Relaxed structures: amorphous SiO2/HfO2 with an oxide layer of 75% Cs and 25% Gd

Each slab has the added oxide between SiO2 below and HfO2 above. Learned potentials melted, quenched and relaxed it. DFT then relaxed only its middle, for up to 12 steps.

A slab (Cs6Gd2Hf24O102Si24), relaxed in r2SCAN:
158
Lattice="10.5 0 0 0 10.5 0 0 0 30" pbc="T T F"
O 9.98 6.447 5.048
O 8.835 9.25 5.069
O 1.002 4.284 5.394
O 8.344 1.584 5.476
Si 9.176 7.733 5.687
O 4.013 0.08 5.85
O 3.7 4.014 5.812
O 8.813 4.104 5.79
O 5.351 8.254 5.843
O 2.123 1.965 5.915
Si 10.143 5.045 5.889
O 7.734 7.048 5.879
Si 8.335 0.041 5.998
O 6.27 3.27 6.06
Si 2.203 3.553 6.22
Si 7.845 2.907 6.311
O 1.362 9.98 6.274
O 6.756 10.362 6.337
O 5.545 5.747 6.43
Si 2.582 0.539 6.502
Si 5.262 9.753 6.466
Si 5.084 4.227 6.628
Si 6.294 7.138 6.56
O 10.095 8.07 6.983
O 9.394 0.018 7.253
Si 0.196 9.522 7.339
O 10.331 5.324 7.491
O 1.98 3.914 7.808
O 7.871 2.614 7.926
O 2.798 0.661 8.102
O 6.611 7.559 8.107
O 4.989 9.603 8.053
O 4.756 4.007 8.198
Si 0.583 4.335 8.538
O 10.26 2.956 8.71
O 0.914 9.46 8.788
Si 5.877 8.649 9.089
Si 8.727 2.897 9.274
Si 2.004 0.07 9.406
Si 4.478 3.469 9.684
O 4.768 1.87 9.87
O 8.13 4.306 9.92
O 6.926 9.614 9.909
O 0.818 5.047 9.968
O 3.014 3.801 10.202
O 5.265 7.682 10.248
Cs 9.476 7.375 10.267
O 3.282 10.079 10.281
O 1.217 1.068 10.404
O 8.698 1.83 10.458
O 5.453 4.41 10.525
Si 4.168 0.799 10.96
Si 6.947 4.423 11.083
Si 1.896 4.503 11.129
Si 6.744 9.885 11.543
O 6.994 5.962 11.643
Si 5.848 7.164 11.718
O 5.299 0.039 11.785
Si 1.604 1.659 11.93
O 3.248 1.608 11.98
O 7.045 3.096 11.988
O 1.216 3.272 11.956
O 2.36 5.768 11.955
Si 8.24 1.94 12.06
O 7.789 0.362 12.23
O 6.798 8.416 12.231
O 4.625 6.894 12.665
O 1.055 0.931 13.2
O 9.168 2.383 13.206
Si 3.23 6.24 13.332
O 3.59 4.997 14.242
O 2.385 7.293 14.174
Cs 9.963 7.871 14.263
Gd 0.34 2.737 14.645
O 0.239 4.845 14.837
Cs 2.999 10.053 14.967
Gd 2.026 5.392 15.875
O 2.024 3.058 16.067
O 10.214 1.79 16.609
Cs 8.045 4.4 16.639
O 9.028 6.964 16.647
O 10.068 9.559 16.959
Si 0.165 0.451 17.438
O 1.821 0.483 17.529
O 1.529 7.04 17.506
Cs 6.316 7.926 17.564
Hf 1.465 2.812 17.955
Hf 10.107 7.749 17.959
Cs 5.319 1.469 18.076
O 2.372 4.583 18.072
O 0.034 1.044 18.985
O 7.297 3.139 19.117
O 10.397 3.589 19.145
Hf 2.23 6.168 19.235
O 7.742 0.546 19.275
O 2.824 2.114 19.261
O 4.01 6.949 19.279
O 8.777 7.926 19.413
O 7.134 5.838 19.625
O 0.206 6.341 19.655
O 0.791 9.098 19.655
Hf 2.018 0.19 19.76
Hf 8.915 2.096 19.784
O 3.569 9.622 20.019
O 4.864 3.739 20.479
O 6.077 8.815 20.526
Hf 6.761 4.245 20.622
O 1.916 4.431 20.874
Hf 10.383 4.737 20.875
Hf 7.404 7.378 20.912
Hf 4.11 7.948 20.969
Hf 10.36 8.056 21.035
Hf 3.239 2.956 21.104
O 8.725 3.739 21.144
Hf 7.208 10.466 21.078
O 2.124 7.138 21.253
O 5.636 1.058 21.517
O 2.084 1.21 21.48
O 8.849 1.165 21.508
O 9.168 6.344 21.573
O 5.569 6.499 21.57
O 8.715 9.003 21.566
O 0.245 2.554 23.116
O 3.744 2.552 23.119
O 7.248 2.557 23.122
O 0.25 7.803 23.128
O 3.759 7.806 23.127
O 7.254 7.808 23.131
O 0.25 0.029 23.31
O 3.75 0.03 23.317
O 7.25 0.033 23.323
O 0.25 5.282 23.314
O 3.75 5.283 23.314
O 7.25 5.284 23.321
Hf 1.999 1.148 23.601
Hf 5.499 1.148 23.608
Hf 9.001 1.149 23.604
Hf 2.001 6.399 23.609
Hf 5.501 6.4 23.613
Hf 9.001 6.402 23.614
Hf 0.248 3.812 24.699
Hf 3.746 3.813 24.701
Hf 7.248 3.813 24.705
Hf 0.252 9.066 24.706
Hf 3.751 9.064 24.708
Hf 7.251 9.066 24.712
O 1.997 2.523 25.069
O 5.497 2.523 25.075
O 8.999 2.524 25.073
O 1.999 4.962 25.13
O 5.496 4.962 25.136
O 9.001 4.963 25.134
O 2.003 7.774 25.078
O 5.502 7.776 25.083
O 9.002 7.775 25.086
O 1.998 10.216 25.132
O 5.498 10.216 25.137
O 9.005 10.217 25.134

A slab (Cs6Gd2Hf24O102Si24), relaxed in r2SCAN:
158
Lattice="10.5 0 0 0 10.5 0 0 0 30" pbc="T T F"
O 6.786 10.088 5.146
O 4.285 0.281 5.339
O 1.712 0.873 5.274
O 9.535 0.22 5.351
O 4.627 8.132 5.405
O 7.779 2.079 5.705
O 3.583 2.873 5.698
O 4.343 5.45 5.653
O 2.183 6.984 5.72
Si 5.308 9.598 5.756
Si 8.001 0.454 5.884
Si 3.167 1.306 5.907
O 9.868 6.897 6.03
Si 0.483 0.132 6.086
Si 3.774 6.914 6.117
O 8.024 4.979 6.297
O 0.832 9.074 6.359
Si 4.42 4.039 6.48
Si 0.841 7.464 6.508
Si 7.532 3.424 6.629
O 5.934 3.531 6.687
Si 8.569 6.41 6.919
O 7.524 7.674 7.161
O 5.565 9.463 7.353
O 7.997 10.326 7.413
O 0.487 0.898 7.532
O 3.092 1.121 7.512
O 3.866 6.94 7.761
Si 7.041 9.083 7.915
O 8.294 2.97 7.98
O 3.903 4.361 7.995
O 1.005 6.893 8.032
O 9.058 6.115 8.43
Si 1.804 0.98 8.477
Si 3.947 5.738 8.868
Si 10.305 6.84 9.151
O 1.815 10.08 9.312
O 10.105 8.453 9.428
O 1.832 2.229 9.509
Si 8.427 2.565 9.525
O 6.862 9.158 9.527
O 5.367 5.816 9.681
O 7.024 1.806 9.849
O 9.552 1.486 9.968
O 2.806 5.65 10.014
Si 0.825 9.204 10.23
O 8.622 3.807 10.55
O 0.043 6.138 10.582
O 5.241 3.428 10.806
Si 6.152 9.413 10.944
O 4.54 9.186 11.036
Si 2.104 2.236 11.106
Si 5.563 5.03 11.097
O 1.618 8.092 11.089
Si 6.223 2.185 11.186
O 3.104 1.012 11.419
O 0.111 10.1 11.36
Si 9.982 1.093 11.499
O 5.67 0.659 11.568
Si 2.879 5.191 11.577
O 2.678 3.604 11.693
O 6.97 5.33 11.79
O 0.721 2.059 11.914
Si 0.697 6.947 11.875
Si 8.093 4.136 12.094
O 4.38 5.531 12.116
O 6.994 8.82 12.12
Si 4.115 10.441 12.056
O 7.09 2.807 12.388
O 1.804 5.926 12.515
O 8.962 0.928 12.69
O 10.209 7.532 12.943
Gd 8.858 9.238 13.213
O 9.046 4.41 13.283
O 3.964 10.112 13.561
Cs 5.435 7.724 14.492
Cs 0.319 2.829 14.749
O 8.09 9.151 15.13
Cs 6.803 2.843 15.431
Cs 8.55 6.253 16.123
Cs 3.289 0.357 16.347
Cs 2.695 5.627 16.459
O 5.345 4.807 16.802
O 10.44 0.969 16.988
Gd 8.616 10.047 17.058
O 6.601 0.773 17.237
O 10.098 8.345 17.372
O 4.41 2.626 18.592
O 1.707 2.976 18.737
Hf 5.538 4.649 18.684
O 9.401 5.605 18.687
O 4.228 6.636 18.668
O 7.279 9.204 18.739
Hf 0.604 1.151 18.822
O 6.915 3.062 18.832
O 1.828 9.843 18.79
O 4.658 9.817 18.848
Hf 5.785 1.197 18.939
O 6.796 6.33 18.859
O 1.441 6.343 18.993
Hf 0.464 8.224 19.077
Hf 5.597 8.02 19.288
O 9.762 2.591 19.388
O 9.755 10.263 19.395
Hf 0.304 4.452 19.483
O 4.12 4.617 20.226
Hf 3.141 2.8 20.279
Hf 8.252 6.185 20.304
Hf 8.114 2.999 20.431
Hf 3.004 6.392 20.35
O 9.442 7.885 20.373
Hf 8.237 9.563 20.425
Hf 3.161 9.889 20.393
O 7.227 1.028 20.608
O 4.288 1.113 20.61
O 4.231 8.095 20.748
O 1.712 1.121 20.75
O 1.736 8.164 20.842
O 1.725 4.571 20.898
O 6.904 4.617 20.86
O 9.448 4.577 20.942
O 6.913 7.992 20.903
O 2.869 2.829 22.495
O 8.12 2.825 22.491
O 2.87 6.328 22.494
O 8.119 6.324 22.492
O 2.869 9.826 22.494
O 8.118 9.824 22.492
O 0.341 2.825 22.691
O 5.592 2.825 22.689
O 0.341 6.327 22.689
O 5.59 6.325 22.687
O 0.341 9.827 22.69
O 5.59 9.825 22.688
Hf 1.453 1.077 22.978
Hf 6.703 1.075 22.974
Hf 1.454 4.578 22.978
Hf 6.704 4.575 22.974
Hf 1.455 8.077 22.977
Hf 6.703 8.076 22.975
Hf 4.118 2.825 24.079
Hf 9.366 2.825 24.078
Hf 4.117 6.324 24.078
Hf 9.366 6.324 24.078
Hf 4.118 9.824 24.079
Hf 9.368 9.824 24.079
O 8.069 1.078 24.449
O 8.07 8.076 24.45
O 0.012 1.075 24.502
O 2.82 1.078 24.452
O 5.262 1.075 24.5
O 0.011 4.575 24.5
O 2.82 4.582 24.454
O 5.262 4.574 24.5
O 8.07 4.577 24.451
O 0.012 8.075 24.502
O 2.82 8.078 24.453
O 5.263 8.074 24.498

A slab (Cs6Gd2Hf24O102Si24), relaxed in r2SCAN:
158
Lattice="10.5 0 0 0 10.5 0 0 0 30" pbc="T T F"
O 10.209 9.089 5.213
O 7.659 10.104 5.204
O 9.969 1.146 5.301
O 5.818 1.536 5.318
O 5.078 9.391 5.278
O 4.571 6.675 5.394
O 2.568 8.235 5.413
O 1.618 2.688 5.564
Si 9.177 10.267 5.734
Si 6.171 0 5.779
O 4.926 4.071 5.765
O 2.42 5.132 5.805
Si 4.148 8.184 5.868
Si 1.2 8.951 5.928
O 1.77 10.483 5.939
O 7.561 3.459 5.953
Si 0.911 1.338 6.07
Si 6.017 2.934 6.157
Si 4.015 5.354 6.182
Si 1.333 4.062 6.398
O 10.188 4.301 6.405
Si 8.727 3.839 7.042
O 0.701 8.116 7.232
O 6.209 0.022 7.409
O 9.097 10.41 7.374
O 4.386 8.223 7.49
O 0.667 1.459 7.669
O 5.759 2.565 7.728
O 4.184 5.686 7.791
O 1.819 3.884 7.92
O 8.077 5.046 7.903
O 8.884 2.545 8.015
Si 9.695 1.157 8.26
Si 5.887 1.155 8.519
Si 4.749 7.035 8.551
O 6.361 6.863 8.761
Si 0.97 7.788 8.766
O 4.308 1.063 9.017
Si 7.537 5.849 9.237
O 1.149 6.116 9.174
O 2.297 8.608 9.21
Si 1.598 4.513 9.39
O 6.951 0.729 9.647
O 10.283 8.468 9.578
O 9.888 0.938 9.833
Gd 8.361 9.229 10.042
O 6.871 4.613 10.135
O 4.328 7.428 10.071
O 0.519 3.458 10.201
O 2.967 4.394 10.241
O 8.347 6.811 10.209
Si 3.546 1.016 10.422
O 1.935 1.232 10.393
Si 3.224 8.543 10.514
Si 0.481 1.862 10.707
O 3.832 9.985 10.95
O 4.094 2.202 11.402
Si 3.508 3.752 11.668
Si 6.522 4.387 11.659
O 2.511 7.96 11.834
O 4.969 4.526 11.972
O 8.655 9.928 12.038
O 10.428 1.531 12.211
Cs 10.37 5.846 12.263
O 0.661 9.579 12.708
O 2.477 3.915 12.817
O 7.533 4.189 12.804
Si 9.877 0.066 12.879
Si 1.961 8.755 13.159
Cs 5.434 7.516 13.479
O 3.104 9.673 13.817
Cs 6.399 1.174 13.899
O 1.609 7.525 14.137
O 9.464 0.256 14.432
Cs 1.009 2.989 14.938
Si 1.153 7.362 15.726
Hf 3.222 10.093 15.778
O 3.806 1.546 15.898
O 10.284 8.233 15.868
O 5.154 9.44 15.896
O 1.28 0.254 15.962
O 0.985 5.825 15.995
O 6.184 6.807 16.11
Cs 8.524 5.198 16.249
Hf 10.011 10.128 16.329
O 2.378 8.204 16.549
Cs 3.716 5.237 16.676
O 8.626 0.979 17.099
Hf 6.038 8.275 17.246
O 8.162 8.636 17.561
Hf 3.815 1.757 17.826
O 3.393 10.35 17.925
O 5.64 2.537 18.206
O 2.297 2.969 18.307
O 4.494 7.551 18.505
O 0.656 9.739 18.487
Hf 7.45 1.31 18.595
Hf 2.503 8.608 18.696
O 6.129 10.294 18.683
O 9.426 6.384 18.859
Si 8.424 7.697 18.858
O 1.776 6.8 18.998
O 6.939 7.037 19.018
O 7.712 3.248 19.368
O 8.998 1.014 19.902
O 4.036 4.555 20.003
O 3.933 1.803 20.108
O 9.131 8.517 20.09
Hf 2.515 3.274 20.203
Hf 5.73 3.322 20.173
Hf 0.325 6.74 20.223
Hf 5.368 6.837 20.229
O 3.513 9.117 20.327
Hf 10.412 10.156 20.252
Gd 9.612 3.098 20.39
Hf 5.039 10.298 20.377
O 0.958 4.77 20.732
O 6.384 1.479 20.836
O 1.023 1.669 20.757
O 6.394 5.125 20.862
O 1.077 8.534 20.866
O 6.106 8.572 20.896
O 5.091 3.271 22.455
O 10.34 3.269 22.451
O 5.094 6.769 22.454
O 10.346 6.772 22.453
O 5.094 10.272 22.455
O 10.343 10.274 22.454
O 7.622 6.77 22.648
O 2.369 3.271 22.653
O 7.62 3.27 22.65
O 2.373 6.769 22.651
O 2.372 10.271 22.651
O 7.62 10.271 22.658
Hf 1.258 1.519 22.936
Hf 6.508 1.52 22.94
Hf 1.258 5.02 22.938
Hf 6.508 5.02 22.937
Hf 1.26 8.52 22.937
Hf 6.51 8.52 22.939
Hf 3.844 3.27 24.042
Hf 9.095 3.269 24.038
Hf 3.846 6.769 24.041
Hf 9.095 6.769 24.039
Hf 3.846 10.27 24.04
Hf 9.098 10.269 24.042
O 5.142 1.522 24.413
O 10.393 1.521 24.411
O 5.141 5.019 24.411
O 10.391 5.02 24.408
O 5.143 8.518 24.412
O 10.393 8.521 24.41
O 2.7 1.52 24.464
O 7.952 1.522 24.466
O 2.699 5.021 24.466
O 7.95 5.02 24.461
O 2.702 8.521 24.463
O 7.951 8.517 24.465

A slab (Cs6Gd2Hf24O102Si24), relaxed in r2SCAN:
158
Lattice="10.5 0 0 0 10.5 0 0 0 31" pbc="T T F"
O 7.376 3.233 5.347
O 6.539 0.26 5.755
Si 7.037 1.801 6.132
O 9.09 5.178 6.247
O 6.461 5.6 6.301
Si 7.638 4.477 6.388
O 8.537 1.467 6.66
O 10.352 9.984 6.717
O 4.227 7.091 6.761
O 6.605 8.215 6.82
O 0.634 2.072 6.94
O 5.668 2.308 6.872
O 10.481 7.232 6.975
Si 6.073 9.755 6.972
Si 5.798 6.813 7.13
O 4.453 9.65 7.109
Si 9.944 0.983 7.247
O 2.06 8.692 7.242
O 3.15 3.108 7.337
O 0.946 4.693 7.349
Si 10.15 5.696 7.373
Si 0.469 8.68 7.492
Si 3.575 8.362 7.579
Si 1.544 3.213 7.678
O 7.687 3.846 7.886
Si 4.573 2.698 7.998
O 6.627 10.364 8.387
O 5.784 6.479 8.738
O 9.738 0.863 8.847
O 5.279 3.87 8.913
O 9.519 5.755 8.866
O 4.537 1.378 8.954
O 0.088 8.867 9.075
O 3.736 7.984 9.168
O 1.504 2.949 9.266
Si 6.876 3.673 9.27
Si 5.978 0.838 9.519
O 6.957 2.131 9.825
Si 10.447 10.312 9.816
Si 4.754 6.916 9.889
O 7.903 7.598 10.006
O 1.462 0.379 10.111
Si 8.517 6.189 10.116
O 7.52 4.776 10.285
Si 1.729 1.958 10.52
O 3.908 5.746 10.705
O 5.804 0.013 10.893
O 5.467 7.725 11.062
O 9.577 10.211 11.142
O 3.162 2.205 11.225
O 0.549 2.258 11.617
O 9.346 6.189 11.617
Cs 1.619 7.785 11.653
Si 4.014 5.123 12.237
O 4.723 3.683 12.348
Si 5.968 10.467 12.495
Si 5.772 7.514 12.612
Si 9.1 10.158 12.668
Si 3.762 2.169 12.794
O 7.564 0.189 12.866
O 2.506 4.973 12.926
O 7.219 6.976 13.049
Si 8.854 7.011 12.959
O 5.038 1.156 13.085
Si 0.824 1.703 13.134
Cs 7.729 3.443 13.071
O 4.721 6.353 13.112
O 9.284 8.612 13.1
O 2.309 1.075 13.209
O 5.546 9.038 13.19
O 10.095 0.672 13.517
O 0.781 3.11 14.029
Si 2.199 3.997 14.234
O 9.489 6.306 14.232
O 3.429 2.948 14.274
O 1.959 4.75 15.609
Gd 10.135 4.909 15.795
O 8.206 3.931 16.007
Cs 5.268 3.392 17.014
Cs 7.906 7.674 17.248
Cs 3.176 7.988 17.209
O 10.428 3.076 17.288
Gd 2.022 3.629 17.777
O 10.406 5.751 17.814
Hf 8.517 3.406 17.907
Cs 0.065 0.209 18.144
O 3.293 5.414 18.21
O 7.763 1.652 18.415
O 7.343 5.046 18.412
O 2.779 1.688 18.469
O 8.297 9.542 19.592
O 2.255 9.585 19.606
O 9.24 3.936 19.745
O 5.238 6.979 19.719
O 5.264 9.78 19.665
O 5.297 1.785 19.775
O 1.651 4.249 19.84
Hf 10.484 5.625 19.784
Hf 6.94 0.526 19.927
Hf 3.6 0.588 19.913
O 5.181 4.481 20.021
Hf 3.496 5.757 20.142
Hf 6.837 5.765 20.192
O 8.909 6.787 20.217
O 1.496 6.886 20.205
O 0.098 1.942 21.302
O 7.259 1.985 21.313
Hf 5.287 3.066 21.346
Hf 5.235 8.442 21.281
Hf 8.596 8.531 21.278
Hf 1.904 8.575 21.274
O 3.359 2.001 21.36
Hf 8.969 3.042 21.475
Hf 1.694 3.128 21.48
O 3.558 7.326 21.526
O 6.911 7.332 21.579
O 10.494 9.231 21.693
O 3.441 4.504 21.84
O 7.069 4.481 21.779
O 3.568 9.86 21.807
O 6.974 9.865 21.786
O 0.015 4.576 21.861
O 1.769 3.376 23.468
O 5.263 3.377 23.467
O 8.766 3.381 23.462
O 1.763 8.627 23.465
O 5.272 8.629 23.463
O 8.762 8.629 23.465
O 8.766 0.657 23.649
O 1.765 0.652 23.665
O 5.268 0.652 23.658
O 1.768 5.902 23.66
O 5.266 5.904 23.656
O 8.765 5.905 23.658
Hf 0.015 4.791 23.948
Hf 7.015 4.789 23.948
Hf 0.013 10.04 23.949
Hf 3.515 10.04 23.948
Hf 7.018 10.037 23.947
Hf 3.517 4.787 23.952
Hf 5.268 2.122 25.049
Hf 8.766 2.123 25.044
Hf 1.766 7.373 25.048
Hf 5.267 7.373 25.047
Hf 8.765 7.374 25.049
Hf 1.766 2.125 25.052
O 0.014 3.417 25.419
O 3.515 3.415 25.426
O 7.014 3.414 25.418
O 0.011 8.667 25.42
O 3.516 8.666 25.417
O 7.015 8.666 25.423
O 0.011 0.976 25.475
O 3.517 0.974 25.475
O 7.02 0.972 25.472
O 0.015 6.225 25.474
O 3.517 6.226 25.476
O 7.014 6.223 25.475

A slab (Cs6Gd2Hf24O102Si24), relaxed in r2SCAN:
158
Lattice="10.5 0 0 0 10.5 0 0 0 30" pbc="T T F"
O 6.931 1.698 5.085
O 6.355 4.455 5.314
O 7.755 9.486 5.309
O 8.863 3.273 5.434
O 6.727 7.056 5.584
Si 7.271 3.165 5.729
O 9.401 7.14 5.672
Si 6.895 0.259 5.886
O 0.881 2.665 5.922
O 5.298 10.439 5.889
O 4.234 6.1 5.999
Si 8.002 7.991 5.971
Si 5.842 5.8 6.13
O 1.516 6.285 6.138
O 3.029 1.208 6.507
O 3.01 3.944 6.529
Si 10.006 3.238 6.571
Si 2.876 5.554 6.723
Si 10.464 6.344 6.678
Si 2.219 2.569 6.841
O 10.113 4.796 7.017
Si 4.367 0.51 7.092
O 7.133 3.147 7.342
O 7.339 0.576 7.445
O 8.03 8.326 7.555
O 6.109 5.636 7.717
O 9.803 2.257 7.89
O 5.075 1.674 7.995
O 10.271 7.116 8.102
O 4.183 9.731 8.054
Si 6.678 1.872 8.212
O 2.779 5.827 8.322
O 1.797 2.549 8.421
Si 8.895 7.682 8.76
Si 0.334 2.72 9.096
Si 6.57 5.779 9.225
O 8.287 6.034 9.322
O 10.422 4.239 9.508
Si 3.408 9.57 9.521
O 3.091 7.997 9.615
O 7.03 1.992 9.756
Si 2.915 6.411 9.82
O 1.971 10.326 9.798
O 6.044 7.178 9.86
O 6.231 4.445 9.995
O 9.058 8.5 10.079
O 0.381 1.877 10.426
Si 9.278 4.913 10.4
O 4.454 10.127 10.642
O 1.654 5.944 10.662
O 4.155 5.844 10.756
Si 6.852 3.178 10.896
Si 1.073 0.528 10.998
O 8.379 3.782 11.037
Si 5.252 6.923 11.309
O 10.219 10.28 11.481
O 9.794 5.853 11.562
Si 9.739 8.76 11.569
O 0.613 7.97 11.816
Si 0.825 6.365 12.001
O 4.296 8.011 12.038
Si 4.788 9.578 12.144
O 1.984 0.921 12.249
O 6.113 2.845 12.205
O 6.493 6.716 12.334
O 6.372 9.415 12.444
O 8.658 8.358 12.677
Cs 3.519 3.721 13.006
Si 7.103 8.087 13.158
O 4.049 10.323 13.339
O 1.308 5.824 13.378
Si 2.48 0.309 13.732
O 1.629 9.624 14.293
O 2.68 1.575 14.681
Cs 10.344 3.659 14.675
O 6.926 7.893 14.691
Cs 10.09 7.899 15.42
Cs 3.529 7.762 15.525
Cs 6.542 4.902 15.605
Cs 6.311 0.709 15.693
Gd 2.897 1.393 16.891
O 4.437 3.132 16.927
O 8.358 2.804 17.029
O 1.05 2.694 17.11
O 8.447 9.7 17.071
Gd 9.823 0.997 17.307
O 4.262 10.038 17.545
O 1.176 10.185 17.579
O 2.804 4.945 18.638
O 6.446 4.853 18.559
O 9.884 4.818 18.66
O 6.349 7.594 18.653
O 9.948 7.603 18.702
Hf 4.641 3.706 18.787
Hf 8.13 8.759 18.753
O 6.3 2.361 18.92
Hf 8.098 3.555 18.853
Hf 1.127 3.717 18.924
O 2.855 7.932 18.935
O 2.921 2.35 18.954
O 9.921 2.318 19.058
Hf 1.013 8.912 19.116
Hf 4.807 8.96 19.086
O 9.545 10.105 19.412
O 6.712 10.005 19.471
Hf 6.406 6.226 20.262
Hf 9.852 6.207 20.298
Hf 2.879 6.306 20.288
Hf 6.228 1.161 20.45
O 4.633 5.2 20.357
O 1.361 10.433 20.402
O 4.428 10.44 20.394
Hf 2.917 1.209 20.548
O 8.118 5.058 20.479
O 1.13 5.183 20.496
Hf 10.072 1.104 20.56
O 8.144 7.627 20.734
O 8.122 2.053 20.817
O 4.688 7.665 20.825
O 4.62 2.45 20.907
O 1.159 2.458 20.883
O 1.052 7.678 20.852
O 2.876 1.219 22.527
O 6.378 1.22 22.526
O 9.874 1.213 22.524
O 2.87 6.468 22.525
O 6.377 6.47 22.522
O 9.879 6.463 22.523
O 2.877 3.744 22.715
O 6.376 3.746 22.713
O 9.876 3.739 22.719
O 2.876 8.994 22.716
O 6.376 8.996 22.714
O 9.877 8.991 22.716
Hf 1.126 2.626 23.008
Hf 4.626 2.629 23.008
Hf 8.125 2.626 23.009
Hf 1.125 7.874 23.009
Hf 4.624 7.88 23.005
Hf 8.125 7.878 23.004
Hf 2.876 5.212 24.107
Hf 6.376 5.213 24.104
Hf 9.876 5.211 24.107
Hf 2.876 10.461 24.108
Hf 6.377 10.462 24.107
Hf 9.876 10.46 24.107
O 1.124 1.251 24.479
O 4.626 1.254 24.479
O 8.126 1.253 24.483
O 1.127 4.061 24.534
O 4.626 4.063 24.533
O 8.123 4.064 24.534
O 1.123 6.502 24.484
O 4.624 6.504 24.475
O 8.125 6.505 24.475
O 1.127 9.31 24.535
O 4.627 9.312 24.535
O 8.125 9.312 24.53

A slab (Cs6Gd2Hf24O102Si24), relaxed in r2SCAN:
158
Lattice="10.5 0 0 0 10.5 0 0 0 30" pbc="T T F"
O 0.493 5.216 5.038
O 2.573 7.153 5.226
O 10.473 7.84 5.481
O 10.097 2.412 5.641
Si 1.056 6.641 5.663
O 5.292 7.533 5.745
O 3.752 9.564 5.778
O 7.954 8.522 5.891
Si 0.107 3.94 6.03
O 7.368 5.939 6.106
Si 3.743 7.962 6.078
O 5.491 1.182 6.244
Si 6.806 7.455 6.361
Si 9.496 8.738 6.433
O 10.063 10.273 6.368
O 2.925 1.389 6.517
Si 4.159 0.345 6.67
Si 9.605 1.288 6.75
O 1.523 3.655 6.734
O 8.011 1.134 6.778
O 6.892 3.44 6.898
O 9.396 4.462 6.968
Si 7.82 4.749 7.131
Si 6.64 1.864 7.175
O 1.114 6.364 7.255
Si 2.595 2.684 7.407
O 3.295 7.754 7.642
O 3.906 3.559 7.727
O 6.683 7.696 7.973
O 9.544 8.254 7.994
O 10.08 1.79 8.244
O 5.128 5.672 8.195
O 4.412 10.347 8.206
Si 2.109 6.927 8.387
O 7.615 5.301 8.649
O 6.284 1.548 8.741
O 2.072 2.208 8.844
Si 4.027 4.717 8.848
Si 6.416 6.373 8.857
O 2.745 5.656 9.182
Si 10.445 8.788 9.306
O 0.604 10.288 9.314
Si 5.233 0.487 9.436
Si 0.727 1.427 9.38
O 1.278 7.837 9.41
O 4.596 4.056 10.191
O 5.962 9.743 10.172
O 6.221 6.555 10.442
O 4.318 1.191 10.552
O 9.562 8.534 10.612
O 0.587 1.979 10.888
Cs 8.058 3.322 11.043
O 0.196 4.586 11.005
Si 0.923 3.405 11.72
Si 4.121 4.01 11.743
Si 5.995 9.392 11.754
O 2.555 3.749 11.855
Si 5.728 6.598 11.992
O 7.448 8.909 12.123
Si 9.07 8.929 12.137
Si 4.377 1.276 12.215
Cs 1.581 6.748 12.229
O 5.069 8.089 12.169
O 4.561 5.49 12.319
O 4.976 2.83 12.467
O 5.617 0.228 12.585
O 9.625 10.253 12.722
O 3.088 0.972 12.995
O 6.957 6.248 12.966
O 9.338 7.572 13.046
O 0.472 3.18 13.307
O 9.194 5.021 13.433
Si 8.411 6.41 13.742
Si 9.952 3.91 14.373
Cs 1.256 10.271 14.415
Cs 7.565 0.258 14.943
O 8.873 2.897 15.03
O 8.194 6.596 15.291
Cs 6.03 4.272 15.846
O 0.098 4.538 15.751
O 10.418 1.17 16.712
Hf 9.544 3.027 17.044
Gd 9.556 6.607 17.088
O 8.543 8.655 17.142
O 0.828 8.527 17.299
O 7.919 2 17.517
O 8.365 4.649 17.639
Hf 9.942 9.986 17.597
Cs 2.761 1.368 17.72
O 0.305 3.483 18.772
O 3.455 3.791 18.873
O 0.604 6.503 19.03
O 5.939 6.556 19.028
O 5.866 10.489 19.02
O 8.527 6.761 19.093
O 8.555 10.407 19.081
O 6.205 3.326 19.184
Hf 1.735 8.363 19.208
Gd 7.231 8.556 19.186
Hf 7.164 1.502 19.284
O 0.585 10.131 19.253
Hf 7.31 5.083 19.357
O 3.134 6.808 19.366
Hf 2.133 5.049 19.565
O 3.324 9.427 19.602
O 3.588 1.603 20.544
O 8.717 1.813 20.569
Hf 4.608 3.285 20.579
Hf 10.144 3.217 20.685
O 8.797 4.832 20.688
Hf 4.742 6.636 20.655
Hf 9.842 6.754 20.677
Hf 4.64 10.439 20.663
Hf 9.807 10.454 20.74
O 8.842 8.565 20.846
O 6.064 1.52 21.138
O 0.821 4.944 21.145
O 3.484 4.978 21.075
O 6.039 5.071 21.12
O 0.904 8.246 21.065
O 5.713 8.471 21.057
O 0.655 1.51 21.203
O 10.092 3.245 22.777
O 4.841 3.251 22.788
O 4.84 6.747 22.788
O 10.09 6.744 22.778
O 4.841 10.247 22.785
O 10.091 10.244 22.781
O 2.122 3.242 22.982
O 7.371 3.243 22.973
O 2.121 6.745 22.983
O 7.367 6.741 22.98
O 2.121 10.243 22.985
O 7.37 10.243 22.972
Hf 1.008 1.493 23.267
Hf 6.256 1.493 23.263
Hf 1.008 4.993 23.263
Hf 6.254 4.991 23.271
Hf 1.007 8.492 23.266
Hf 6.256 8.493 23.265
Hf 3.593 3.243 24.374
Hf 8.844 3.241 24.362
Hf 3.593 6.743 24.375
Hf 8.845 6.74 24.364
Hf 3.595 10.243 24.373
Hf 8.842 10.241 24.364
O 4.891 1.496 24.74
O 10.139 1.496 24.738
O 4.891 4.994 24.749
O 10.14 4.991 24.735
O 4.893 8.496 24.744
O 10.14 8.489 24.738
O 2.448 1.494 24.799
O 7.697 1.491 24.786
O 2.448 4.994 24.794
O 7.698 4.989 24.792
O 2.449 8.494 24.798
O 7.699 8.494 24.787
